Relaxed structures from a DFT study of these cases:
- N on O's site with added H near the interface of amorphous Al2O3 on bixbyite In2O3(001)
- N on O's site near the interface of amorphous Al2O3 on bixbyite In2O3(001)

They can include metastable forms and reference structures, such as a clean host or a free molecule. Learned potentials proposed many of the starting structures, and made any amorphous part.

A periodic cell (Al44In48NO137, charge +1), relaxed in r2SCAN:
230
Lattice="10.1571 0 0 0 10.1571 0 0 0 26.5713" pbc="T T T"
O 6.562 3.98 0.155
O 1.992 4.517 0.204
O 3.89 9.408 0.329
In 2.674 7.705 0.908
In 0.116 4.943 0.993
In 7.909 2.654 1.134
In 7.607 7.705 1.109
In 0.231 9.78 1.056
In 5.288 0.531 1.242
In 2.737 2.785 1.188
In 5.309 5.368 1.176
O 9.338 1.199 2.091
O 1.208 6.387 2.127
O 6.326 9.062 2.106
O 4.213 4.003 2.291
O 4.006 6.745 2.295
O 1.736 9.111 2.403
O 3.67 1.3 2.54
O 8.81 4.112 2.455
O 6.779 6.287 2.474
O 9.081 8.608 2.45
O 6.514 1.695 2.631
O 1.427 3.588 2.664
In 7.842 0.082 3.291
In 2.669 5.198 3.311
In 0.5 7.717 3.623
In 5.516 7.734 3.599
In 10.025 2.645 3.652
In 4.921 2.615 3.774
In 2.662 0.109 3.973
In 7.841 5.214 3.981
O 8.759 1.241 4.838
O 1.369 1.665 4.836
O 6.472 3.674 4.769
O 9.135 6.779 4.795
O 4.012 8.654 4.754
O 6.802 9.173 4.829
O 1.754 6.291 4.875
O 3.689 4.069 5.044
O 9.225 4.007 5.227
O 6.359 6.461 5.17
O 1.252 9.054 5.199
O 4.096 1.27 5.282
In 5.3 4.954 6.118
In 0.119 0.447 6.175
In 7.802 2.675 6.158
In 0.167 5.546 6.218
In 2.674 7.706 6.201
In 7.778 7.771 6.17
In 5.239 9.915 6.175
In 2.685 2.603 6.308
O 6.376 1.336 7.128
O 1.24 4.011 7.219
O 4.11 6.285 7.233
O 9.169 9.098 7.176
O 6.783 4.182 7.48
O 8.733 6.354 7.544
O 3.625 9.133 7.532
O 1.573 1.19 7.562
O 9.052 1.728 7.649
O 6.397 8.718 7.603
O 1.349 6.782 7.658
N 3.767 3.203 8.223
In 7.732 0.14 8.388
In 2.662 5.183 8.505
In 5.761 2.734 8.697
In 4.846 7.786 8.737
In 9.949 7.776 8.748
In 0.441 2.698 8.76
In 2.585 0.142 9.03
In 7.759 5.285 9.083
O 3.653 2.129 9.404
O 6.395 6.856 9.847
O 6.659 1.263 9.944
O 9.059 3.669 9.864
O 1.302 8.756 9.892
O 8.698 9.235 9.938
O 1.589 4.183 10.037
O 3.612 6.465 9.973
O 6.38 4.09 10.294
O 9.167 6.46 10.331
O 4.045 9.338 10.293
O 1.232 1.371 10.36
In 2.605 2.748 11.319
In 7.775 2.738 11.296
In 0.085 4.924 11.341
In 5.239 5.637 11.279
In 7.727 7.802 11.298
In 2.67 7.876 11.314
In 0.099 10.014 11.31
In 5.214 0.513 11.406
O 4.11 4.061 12.13
O 1.218 6.472 12.348
O 6.291 9.127 12.259
O 9.159 1.396 12.375
O 6.416 1.838 12.627
O 6.794 6.372 12.619
O 3.627 1.35 12.726
O 8.734 4.139 12.668
O 4.021 6.915 12.679
O 9.097 8.782 12.655
O 1.678 9.239 12.659
O 1.344 3.685 12.788
In 2.713 5.312 13.388
In 7.692 0.146 13.454
In 4.923 2.799 13.829
In 0.41 7.766 13.83
In 9.978 2.765 13.95
In 5.505 7.758 13.955
In 7.875 5.344 14.188
In 2.542 0.121 14.275
O 3.85 4.311 14.801
O 8.925 7.013 14.899
O 6.969 8.987 14.892
O 4.156 9.115 14.964
O 1.067 1.465 15.094
O 6.722 3.611 15.069
O 8.682 1.159 15.198
O 5.801 1.297 15.152
O 2.136 6.337 15.24
O 6.096 6.174 15.28
O 9.358 4.201 15.379
O 1.112 8.965 15.434
Al 7.253 2.042 15.779
Al 8.003 8.113 15.952
Al 4.776 0.212 16.053
Al 10.148 0.212 16.11
O 3.343 1.229 16.262
Al 6.027 4.75 16.268
Al 3.101 4.983 16.29
O 1.641 3.934 16.442
Al 1.733 7.351 16.681
Al 1.916 2.15 16.766
Al 0.083 4.807 16.772
O 9.136 9.095 16.921
O 4.636 4.097 17.14
O 0.186 6.539 17.243
O 7.056 7.638 17.347
O 7.483 4.891 17.379
O 0.621 1.127 17.547
O 7.323 2.113 17.538
O 5.643 9.988 17.506
O 3.039 6.248 17.593
O 1.453 8.582 17.987
Al 9.855 8.141 18.342
Al 8.029 3.5 18.432
O 9.8 3.984 18.383
Al 7.483 6.323 18.394
O 2.427 2.828 18.518
Al 5.876 8.431 18.473
Al 4.154 3.235 18.6
Al 6.528 0.876 18.698
O 4.19 8.22 18.934
O 5.963 6.512 19.232
Al 0.738 0.724 19.288
Al 3.794 6.419 19.305
Al 2.588 8.767 19.304
O 5.003 1.826 19.369
O 8.793 6.975 19.424
Al 1.105 3.599 19.485
O 6.833 9.436 19.558
O 9.741 9.528 19.619
O 6.909 3.936 19.7
O 4.213 4.591 19.707
O 2.435 0.292 19.776
O 7.709 1.471 20.004
O 2.194 7.258 20.109
O 0.282 2.188 20.212
O 1.833 4.727 20.637
Al 5.912 5.297 20.604
Al 8.224 9.878 20.652
Al 3.949 1.013 20.772
Al 6.514 2.578 20.912
O 4.389 6.357 21.191
Al 8.518 6.833 21.237
O 3.108 2.433 21.527
Al 3.64 4.223 21.5
Al 1.567 6.32 21.451
O 5.572 1.218 21.725
Al 9.34 2.295 21.658
O 7.271 5.727 21.684
O 5.456 3.935 21.779
O 7.864 8.415 21.784
O 3.749 9.487 21.762
O 10.013 6.174 21.95
O 9.16 0.553 22.03
O 7.807 2.995 22.076
Al 4.019 7.729 22.22
O 0.245 3.398 22.592
O 2.375 7.303 22.747
O 1.488 0.934 22.942
Al 1.927 2.803 22.933
Al 6.924 4.228 23.077
O 2.836 4.463 23.085
Al 2.94 10.141 23.186
Al 6.939 8.312 23.343
Al 0.005 0.046 23.394
Al 9.964 4.984 23.368
Al 5.73 1.18 23.474
O 5.225 7.758 23.523
O 0.128 8.535 23.922
O 6.901 10.025 23.987
O 4.106 0.909 24.116
O 8.432 4.691 24.119
O 6.116 5.388 24.146
O 6.178 2.724 24.157
O 7.962 7.38 24.407
O 0.899 5.834 24.499
Al 1.766 7.631 24.477
O 2.53 9.28 24.613
O 1.732 2.994 24.705
O 9.499 1.01 24.784
Al 4.87 6.368 24.905
Al 2.447 4.774 25.034
Al 7.506 5.799 25.226
O 3.161 6.762 25.346
Al 7.93 0.331 25.382
Al 9.465 7.761 25.373
Al 0.484 2.168 25.607
Al 5.351 3.21 25.632
O 4.241 4.594 25.58
Al 3.234 0.408 25.74
O 6.075 6.732 26.277
O 0.9 8.026 26.294
O 8.627 9.123 26.302
O 4.25 1.95 26.438
O 6.946 1.159 26.518
O 8.823 6.316 26.497
O 1.603 1.074 26.557
O 9.61 3.174 26.554

A periodic cell (Al44In48NO137, charge +3, net moment 2 μB), relaxed in HSE06:
230
Lattice="10.1571 0 0 0 10.1571 0 0 0 26.5713" pbc="T T T"
O 1.554 1.104 0.012
O 6.423 3.915 0.277
O 1.959 4.528 0.296
O 3.871 9.477 0.288
In 10.154 5.015 0.824
In 2.673 7.81 0.772
In 0.164 9.79 1.024
In 7.882 2.655 1.088
In 7.533 7.731 1.071
In 5.287 0.551 1.169
In 2.676 2.758 1.234
In 5.231 5.374 1.169
O 9.289 1.209 2.077
O 0.981 6.41 2.075
O 6.275 9.087 2.093
O 3.914 6.797 2.179
O 1.684 9.095 2.348
O 8.776 4.131 2.42
O 9.009 8.634 2.442
O 3.691 1.284 2.518
O 4.16 4.083 2.518
O 6.703 6.317 2.469
O 6.526 1.693 2.612
O 1.484 3.497 2.831
In 2.483 5.332 3.026
In 7.805 0.079 3.285
In 9.91 2.653 3.598
In 0.422 7.742 3.583
In 5.483 7.776 3.565
In 4.994 2.549 3.704
In 2.639 0.051 3.869
In 7.807 5.232 3.932
O 1.21 1.5 4.707
O 3.999 8.711 4.713
O 8.671 1.255 4.846
O 1.847 6.181 4.844
O 9.137 6.764 4.78
O 6.752 9.21 4.838
O 6.295 3.754 4.864
O 6.404 6.53 5.131
O 3.995 1.382 5.226
O 9.126 3.997 5.22
O 1.231 8.999 5.159
In 2.354 2.425 6.114
In 2.685 7.716 6.148
In 0.044 0.374 6.162
In 7.737 2.647 6.215
In 0.139 5.523 6.167
In 7.792 7.806 6.169
In 5.203 9.954 6.202
In 5.594 5.156 6.354
O 4.082 3.564 6.801
O 1.328 3.971 7.135
O 6.293 1.348 7.212
O 4.108 6.337 7.197
O 9.165 9.063 7.179
O 8.71 6.306 7.521
O 3.637 9.143 7.504
O 1.625 1.149 7.567
O 9.088 1.685 7.608
O 6.802 4.07 7.637
O 1.291 6.801 7.563
O 6.404 8.724 7.595
N 3.971 3.672 8.04
In 7.755 0.105 8.428
In 2.515 5.405 8.545
In 0.464 2.641 8.791
In 4.885 7.801 8.791
In 9.939 7.756 8.782
In 5.762 2.59 8.964
In 2.686 0.111 9.116
In 7.822 5.236 9.164
O 6.428 6.797 9.84
O 4.063 1.706 9.911
O 9.13 3.63 9.888
O 1.677 4.114 9.947
O 1.349 8.714 9.871
O 8.751 9.166 9.925
O 6.894 1.198 10.014
O 3.635 6.426 9.964
O 1.295 1.34 10.328
O 9.23 6.408 10.328
O 4.104 9.155 10.311
O 6.435 4.047 10.362
In 5.282 5.607 11.328
In 7.746 7.783 11.324
In 0.144 9.982 11.326
In 5.188 0.503 11.409
In 2.703 2.672 11.36
In 7.853 2.699 11.376
In 0.161 4.872 11.36
In 2.702 7.838 11.355
O 4.138 4.046 12.148
O 6.312 9.124 12.241
O 9.227 1.363 12.395
O 1.259 6.437 12.356
O 6.432 1.809 12.635
O 6.838 6.35 12.612
O 9.125 8.76 12.636
O 1.383 3.648 12.739
O 8.794 4.128 12.681
O 4.062 6.875 12.686
O 1.707 9.214 12.654
O 3.639 1.319 12.834
In 2.75 5.282 13.411
In 7.706 0.132 13.454
In 0.423 7.747 13.835
In 4.946 2.758 13.872
In 10.027 2.75 13.976
In 5.523 7.752 13.974
In 7.903 5.322 14.204
In 2.556 0.093 14.31
O 3.869 4.286 14.818
O 8.943 6.997 14.889
O 7.002 8.963 14.872
O 4.182 9.101 14.979
O 1.083 1.45 15.108
O 6.743 3.596 15.079
O 8.696 1.148 15.195
O 5.825 1.284 15.182
O 2.15 6.314 15.247
O 6.128 6.155 15.262
O 9.385 4.186 15.379
O 1.115 8.953 15.418
Al 7.277 2.029 15.797
Al 8.02 8.093 15.95
Al 0.002 0.2 16.115
Al 4.785 0.205 16.068
O 3.35 1.211 16.273
Al 6.036 4.741 16.265
Al 3.111 4.966 16.304
O 1.653 3.917 16.454
Al 1.738 7.317 16.696
Al 1.929 2.133 16.779
Al 0.095 4.791 16.781
O 9.148 9.079 16.917
O 4.646 4.105 17.152
O 0.188 6.523 17.247
O 7.054 7.638 17.345
O 7.483 4.893 17.387
O 5.644 9.997 17.524
O 0.632 1.115 17.553
O 7.341 2.112 17.556
O 3.039 6.237 17.603
O 1.456 8.567 17.982
Al 9.858 8.14 18.339
Al 8.031 3.511 18.439
O 9.804 3.982 18.393
Al 7.479 6.327 18.395
O 2.434 2.826 18.535
Al 5.883 8.442 18.475
Al 4.157 3.246 18.608
Al 6.531 0.887 18.708
O 4.198 8.219 18.94
O 5.967 6.52 19.247
Al 0.739 0.726 19.293
Al 3.799 6.425 19.303
Al 2.594 8.773 19.288
O 5.008 1.845 19.385
O 8.789 6.976 19.427
Al 1.108 3.594 19.491
O 6.841 9.449 19.556
O 9.746 9.528 19.62
O 6.918 3.943 19.717
O 4.211 4.6 19.717
O 2.436 0.291 19.782
O 7.708 1.479 20.033
O 2.206 7.273 20.116
O 0.28 2.19 20.224
Al 5.903 5.298 20.601
Al 8.229 9.884 20.638
O 1.824 4.729 20.659
Al 3.928 1.039 20.767
Al 6.497 2.584 20.914
O 4.371 6.349 21.205
Al 8.496 6.841 21.23
Al 1.545 6.331 21.427
O 3.089 2.451 21.546
Al 3.625 4.248 21.511
Al 9.308 2.3 21.644
O 5.537 1.238 21.732
O 7.25 5.739 21.705
O 5.443 3.948 21.79
O 7.845 8.426 21.773
O 3.731 9.499 21.78
O 9.153 0.559 22.031
O 9.998 6.189 21.955
O 7.779 2.994 22.104
Al 3.982 7.737 22.197
O 0.214 3.401 22.613
O 2.347 7.298 22.746
Al 1.907 2.828 22.939
O 1.473 0.966 22.977
Al 6.896 4.257 23.058
O 2.829 4.465 23.124
Al 2.925 0.01 23.183
Al 6.888 8.358 23.297
Al 10.152 0.064 23.382
Al 9.945 4.997 23.355
Al 5.691 1.226 23.47
O 5.188 7.766 23.517
O 0.108 8.548 23.908
O 6.851 10.056 23.97
O 4.072 0.945 24.131
O 8.402 4.752 24.111
O 6.139 2.752 24.189
O 6.066 5.387 24.168
O 7.914 7.458 24.387
Al 1.731 7.652 24.438
O 0.869 5.829 24.538
O 2.49 9.31 24.613
O 1.708 3.022 24.736
O 9.476 1.005 24.79
Al 4.834 6.413 24.889
Al 2.408 4.775 25.054
Al 7.469 5.892 25.149
Al 7.892 0.341 25.344
Al 9.426 7.814 25.342
O 3.125 6.814 25.359
Al 0.448 2.174 25.587
Al 5.285 3.253 25.631
O 4.191 4.653 25.646
Al 3.186 0.471 25.712
O 6.045 6.746 26.277
O 0.844 8.064 26.292
O 8.581 9.145 26.3
O 6.931 1.152 26.51
O 4.185 2.003 26.458
O 9.566 3.191 26.524
O 8.758 6.365 26.455

A periodic cell (Al44In48NO137, charge +2, net moment 1 μB), relaxed in HSE06:
230
Lattice="10.1571 0 0 0 10.1571 0 0 0 26.5713" pbc="T T T"
O 6.503 3.931 0.21
O 1.972 4.493 0.204
O 3.873 9.423 0.342
In 2.674 7.715 0.891
In 0.1 4.939 0.972
In 7.893 2.641 1.13
In 7.6 7.705 1.104
In 0.219 9.78 1.057
In 5.281 0.53 1.235
In 2.726 2.78 1.191
In 5.306 5.366 1.182
O 9.321 1.191 2.102
O 1.183 6.374 2.124
O 6.317 9.058 2.106
O 4.192 4.013 2.297
O 3.992 6.745 2.283
O 1.715 9.101 2.401
O 3.666 1.301 2.546
O 8.8 4.104 2.459
O 6.771 6.291 2.477
O 9.064 8.61 2.457
O 6.5 1.682 2.64
O 1.425 3.569 2.679
In 7.827 0.079 3.285
In 2.641 5.203 3.277
In 10.001 2.64 3.629
In 0.481 7.71 3.605
In 5.504 7.737 3.58
In 4.916 2.62 3.754
In 2.653 0.096 3.946
In 7.831 5.213 3.971
O 4.006 8.659 4.743
O 8.743 1.241 4.843
O 1.337 1.641 4.81
O 6.459 3.683 4.777
O 9.122 6.77 4.796
O 6.788 9.179 4.833
O 1.742 6.284 4.867
O 3.679 4.07 5.036
O 9.213 4.003 5.242
O 6.343 6.469 5.163
O 1.241 9.051 5.189
O 4.083 1.276 5.277
In 7.783 2.67 6.139
In 5.267 4.976 6.088
In 0.105 0.44 6.159
In 2.635 2.608 6.206
In 0.155 5.548 6.201
In 2.66 7.709 6.167
In 7.763 7.773 6.153
In 5.224 9.918 6.155
O 6.344 1.355 7.147
O 1.279 4.023 7.226
O 4.082 6.29 7.233
O 9.15 9.102 7.165
O 1.577 1.214 7.546
O 6.689 4.178 7.499
O 8.707 6.345 7.539
O 3.612 9.12 7.515
O 1.31 6.804 7.634
O 6.382 8.735 7.592
O 9.034 1.736 7.65
N 3.661 3.228 8.212
In 7.723 0.133 8.38
In 2.607 5.287 8.518
In 0.43 2.715 8.748
In 5.839 2.715 8.726
In 4.845 7.797 8.723
In 9.912 7.782 8.738
In 2.541 0.087 8.986
In 7.742 5.295 9.086
O 3.696 2.296 9.225
O 6.378 6.856 9.845
O 9.048 3.675 9.859
O 1.279 8.754 9.873
O 8.696 9.245 9.923
O 6.639 1.244 9.964
O 1.588 4.2 10.031
O 3.599 6.515 9.973
O 1.32 1.394 10.321
O 6.364 4.088 10.289
O 9.154 6.465 10.322
O 4.027 9.395 10.266
In 7.778 2.753 11.319
In 5.226 5.657 11.291
In 7.716 7.81 11.295
In 2.665 7.908 11.33
In 0.108 10.041 11.289
In 2.576 2.791 11.377
In 0.082 4.958 11.351
In 5.207 0.493 11.453
O 4.095 4.088 12.122
O 9.176 1.415 12.35
O 6.293 9.123 12.262
O 1.211 6.504 12.388
O 6.422 1.836 12.631
O 6.783 6.38 12.61
O 9.084 8.81 12.611
O 1.684 9.289 12.606
O 3.626 1.384 12.7
O 8.727 4.163 12.659
O 4.014 6.927 12.68
O 1.321 3.741 12.786
In 2.71 5.351 13.431
In 7.702 0.145 13.452
In 4.923 2.795 13.837
In 0.365 7.825 13.819
In 9.969 2.796 13.95
In 5.496 7.761 13.973
In 7.859 5.354 14.19
In 2.5 0.147 14.286
O 3.811 4.261 14.792
O 8.911 7.019 14.88
O 6.974 8.982 14.88
O 4.15 9.148 14.909
O 1.052 1.554 15.095
O 6.713 3.611 15.067
O 8.657 1.173 15.178
O 5.783 1.304 15.154
O 6.075 6.152 15.271
O 2.221 6.337 15.322
O 0.993 9.123 15.289
O 9.334 4.206 15.369
Al 7.232 2.042 15.781
Al 4.757 0.209 16.043
Al 8.003 8.114 15.952
Al 10.108 0.248 16.084
O 3.314 1.21 16.232
Al 6.043 4.742 16.286
Al 3.12 4.912 16.315
O 1.62 3.926 16.453
Al 1.9 2.142 16.757
Al 0.044 4.753 16.786
Al 1.772 7.141 16.847
O 9.131 9.093 16.916
O 4.647 4.064 17.137
O 0.16 6.476 17.257
O 7.051 7.618 17.339
O 7.487 4.876 17.397
O 0.619 1.11 17.539
O 7.309 2.101 17.536
O 5.624 9.976 17.496
O 3.033 6.118 17.689
O 1.465 8.513 17.95
Al 9.842 8.155 18.329
O 9.785 3.942 18.391
Al 7.489 6.317 18.404
O 2.429 2.817 18.512
Al 8.017 3.471 18.453
Al 5.872 8.419 18.463
Al 4.155 3.221 18.615
Al 6.511 0.865 18.697
O 4.185 8.18 18.904
O 5.971 6.496 19.243
Al 0.744 0.724 19.284
Al 2.591 8.746 19.286
O 4.992 1.803 19.369
Al 3.808 6.393 19.358
O 8.797 6.983 19.421
Al 1.111 3.585 19.488
O 6.834 9.428 19.541
O 9.751 9.525 19.602
O 6.904 3.915 19.714
O 4.234 4.565 19.732
O 2.435 0.266 19.756
O 7.702 1.462 20
O 2.207 7.258 20.125
O 0.287 2.177 20.216
O 1.841 4.721 20.628
Al 5.923 5.279 20.617
Al 8.228 9.87 20.639
Al 3.946 0.999 20.776
Al 6.516 2.565 20.927
O 4.395 6.351 21.198
Al 8.524 6.83 21.236
O 3.103 2.417 21.529
Al 3.647 4.197 21.51
Al 1.58 6.306 21.459
O 5.565 1.212 21.73
Al 9.341 2.282 21.659
O 7.285 5.716 21.684
O 5.463 3.927 21.801
O 7.861 8.411 21.775
O 3.744 9.485 21.768
O 10.023 6.172 21.946
O 9.166 0.539 22.021
O 7.806 2.974 22.09
Al 4.017 7.725 22.224
O 0.238 3.396 22.583
O 2.383 7.291 22.757
O 1.483 0.931 22.948
Al 1.914 2.796 22.929
Al 6.93 4.217 23.088
O 2.822 4.448 23.078
Al 2.938 10.144 23.19
Al 6.933 8.32 23.334
Al 0.003 0.041 23.395
Al 9.972 4.984 23.361
Al 5.721 1.183 23.48
O 5.228 7.748 23.52
O 0.136 8.534 23.928
O 6.893 10.027 23.987
O 4.099 0.911 24.123
O 8.439 4.706 24.117
O 6.175 2.719 24.175
O 6.124 5.383 24.157
O 7.964 7.408 24.406
O 0.908 5.828 24.499
Al 1.771 7.628 24.479
O 2.528 9.282 24.616
O 1.71 2.991 24.7
O 9.49 1.002 24.784
Al 4.866 6.356 24.909
Al 2.43 4.756 25.032
Al 7.516 5.836 25.198
Al 7.922 0.324 25.381
O 3.165 6.777 25.371
Al 9.47 7.776 25.376
Al 0.469 2.165 25.608
Al 5.327 3.209 25.635
O 4.224 4.597 25.564
Al 3.22 0.413 25.741
O 6.08 6.715 26.282
O 0.896 8.034 26.305
O 8.627 9.125 26.314
O 4.229 1.949 26.445
O 6.946 1.133 26.534
O 8.819 6.325 26.492
O 1.584 1.077 26.567
O 9.593 3.163 26.564

A periodic cell (Al44In48NO137, charge +1), relaxed in HSE06:
230
Lattice="10.1571 0 0 0 10.1571 0 0 0 26.5713" pbc="T T T"
O 6.493 3.932 0.215
O 1.967 4.48 0.194
O 3.874 9.426 0.345
In 2.674 7.718 0.912
In 0.109 4.933 0.995
In 7.895 2.645 1.142
In 7.612 7.71 1.117
In 0.226 9.787 1.071
In 5.282 0.532 1.247
In 2.733 2.784 1.205
In 5.322 5.373 1.209
O 9.329 1.199 2.104
O 1.202 6.379 2.127
O 6.323 9.059 2.108
O 4.196 4.016 2.307
O 4.005 6.748 2.294
O 1.726 9.112 2.41
O 8.806 4.107 2.458
O 6.787 6.297 2.484
O 9.078 8.614 2.46
O 3.667 1.304 2.552
O 6.501 1.681 2.642
O 1.424 3.584 2.676
In 7.836 0.084 3.298
In 2.657 5.198 3.312
In 0.497 7.713 3.622
In 5.516 7.742 3.603
In 10.024 2.642 3.659
In 4.915 2.619 3.78
In 2.66 0.109 3.98
In 7.845 5.213 3.984
O 8.763 1.242 4.841
O 1.368 1.661 4.843
O 6.473 3.678 4.767
O 9.136 6.774 4.799
O 4.012 8.656 4.758
O 6.8 9.172 4.832
O 1.753 6.291 4.874
O 3.696 4.061 5.061
O 9.223 4.008 5.229
O 6.361 6.465 5.166
O 1.251 9.051 5.197
O 4.095 1.268 5.285
In 5.302 4.963 6.11
In 0.119 0.445 6.176
In 7.801 2.675 6.155
In 0.167 5.544 6.221
In 2.668 7.706 6.202
In 7.776 7.773 6.17
In 5.236 9.916 6.177
In 2.687 2.598 6.321
O 6.379 1.339 7.124
O 1.24 4.01 7.224
O 4.104 6.278 7.233
O 9.163 9.1 7.172
O 6.773 4.185 7.475
O 8.729 6.356 7.544
O 3.62 9.128 7.535
O 1.564 1.187 7.565
O 9.048 1.73 7.647
O 6.389 8.724 7.598
O 1.342 6.779 7.651
N 3.758 3.177 8.251
In 7.726 0.146 8.383
In 2.663 5.175 8.505
In 5.757 2.745 8.686
In 4.838 7.785 8.731
In 9.944 7.777 8.743
In 0.432 2.701 8.76
In 2.574 0.143 9.031
In 7.754 5.288 9.082
O 3.614 2.144 9.398
O 6.384 6.856 9.841
O 6.637 1.276 9.933
O 9.05 3.673 9.863
O 1.292 8.759 9.886
O 8.691 9.238 9.926
O 1.574 4.192 10.034
O 3.606 6.473 9.966
O 6.377 4.098 10.285
O 9.159 6.465 10.325
O 4.031 9.347 10.291
O 1.217 1.378 10.356
In 7.763 2.749 11.294
In 2.591 2.76 11.317
In 0.079 4.934 11.339
In 5.23 5.64 11.273
In 7.715 7.807 11.285
In 2.662 7.88 11.31
In 0.087 10.022 11.298
In 5.209 0.514 11.4
O 4.097 4.072 12.126
O 6.292 9.137 12.246
O 9.144 1.402 12.369
O 1.212 6.477 12.364
O 6.406 1.84 12.618
O 6.783 6.379 12.606
O 9.085 8.794 12.632
O 1.667 9.246 12.642
O 3.622 1.359 12.71
O 8.73 4.148 12.658
O 4.013 6.917 12.672
O 1.335 3.696 12.781
In 7.684 0.149 13.446
In 2.712 5.316 13.394
In 4.911 2.791 13.82
In 0.384 7.788 13.81
In 9.974 2.767 13.937
In 5.502 7.758 13.942
In 7.865 5.343 14.177
In 2.53 0.115 14.267
O 3.843 4.297 14.796
O 8.913 7.011 14.874
O 6.967 8.98 14.873
O 4.16 9.129 14.932
O 1.053 1.463 15.078
O 6.715 3.61 15.065
O 8.667 1.155 15.19
O 5.792 1.305 15.152
O 6.097 6.17 15.266
O 2.157 6.318 15.26
O 9.347 4.192 15.364
O 1.091 8.972 15.401
Al 7.245 2.043 15.776
Al 7.992 8.102 15.938
Al 4.769 0.211 16.041
Al 10.14 0.204 16.092
O 3.327 1.216 16.236
Al 6.017 4.748 16.257
Al 3.092 4.963 16.291
O 1.628 3.917 16.436
Al 1.724 7.294 16.706
Al 1.907 2.135 16.751
Al 0.067 4.784 16.761
O 9.13 9.082 16.904
O 4.628 4.095 17.137
O 0.164 6.514 17.23
O 7.046 7.637 17.342
O 7.465 4.891 17.38
O 0.623 1.107 17.533
O 7.311 2.109 17.537
O 5.623 9.988 17.504
O 3.014 6.212 17.615
O 1.441 8.549 17.981
Al 9.838 8.141 18.328
Al 8.01 3.5 18.427
O 9.783 3.969 18.37
Al 7.474 6.325 18.391
O 2.42 2.818 18.507
Al 5.864 8.428 18.469
Al 4.144 3.234 18.598
Al 6.512 0.876 18.698
O 4.178 8.201 18.921
O 5.965 6.515 19.239
Al 0.732 0.717 19.276
Al 3.772 6.409 19.317
Al 2.578 8.753 19.297
O 4.989 1.824 19.37
O 8.787 6.976 19.417
Al 1.094 3.588 19.469
O 6.822 9.438 19.549
O 9.729 9.527 19.601
O 6.901 3.929 19.703
O 4.211 4.587 19.707
O 2.424 0.275 19.769
O 7.693 1.466 20.012
O 2.194 7.257 20.125
O 0.269 2.18 20.197
O 1.823 4.724 20.609
Al 5.906 5.296 20.605
Al 8.217 9.873 20.642
Al 3.935 1.01 20.774
Al 6.498 2.578 20.916
O 4.376 6.354 21.189
Al 8.515 6.83 21.232
O 3.092 2.43 21.519
Al 3.629 4.214 21.488
Al 1.578 6.302 21.464
Al 9.316 2.286 21.639
O 5.551 1.225 21.73
O 7.27 5.722 21.678
O 5.445 3.939 21.783
O 7.856 8.412 21.776
O 3.739 9.491 21.768
O 10.016 6.174 21.945
O 9.159 0.546 22.021
O 7.788 2.985 22.083
Al 4.01 7.729 22.22
O 0.219 3.397 22.567
O 2.375 7.302 22.758
O 1.481 0.934 22.939
Al 1.897 2.803 22.91
Al 6.92 4.23 23.08
O 2.789 4.469 23.05
Al 2.935 10.148 23.192
Al 6.927 8.325 23.336
Al -0.001 0.05 23.395
Al 9.967 4.985 23.359
Al 5.718 1.192 23.478
O 5.223 7.755 23.514
O 0.132 8.543 23.931
O 6.891 10.035 23.986
O 4.098 0.915 24.124
O 8.432 4.715 24.111
O 6.166 2.731 24.17
O 6.122 5.396 24.152
O 7.96 7.418 24.409
O 0.901 5.832 24.497
Al 1.769 7.636 24.488
O 2.526 9.29 24.619
O 1.698 2.998 24.681
O 9.489 1.011 24.783
Al 4.857 6.348 24.917
Al 2.419 4.757 25.025
Al 7.512 5.845 25.201
Al 7.922 0.331 25.384
O 3.161 6.78 25.375
Al 9.469 7.784 25.382
O 4.212 4.591 25.531
Al 0.469 2.175 25.61
Al 5.32 3.212 25.636
Al 3.221 0.417 25.747
O 6.074 6.709 26.285
O 0.898 8.038 26.306
O 8.628 9.133 26.317
O 4.227 1.952 26.447
O 6.942 1.144 26.531
O 8.819 6.332 26.492
O 1.585 1.085 26.564
O 9.586 3.171 26.559
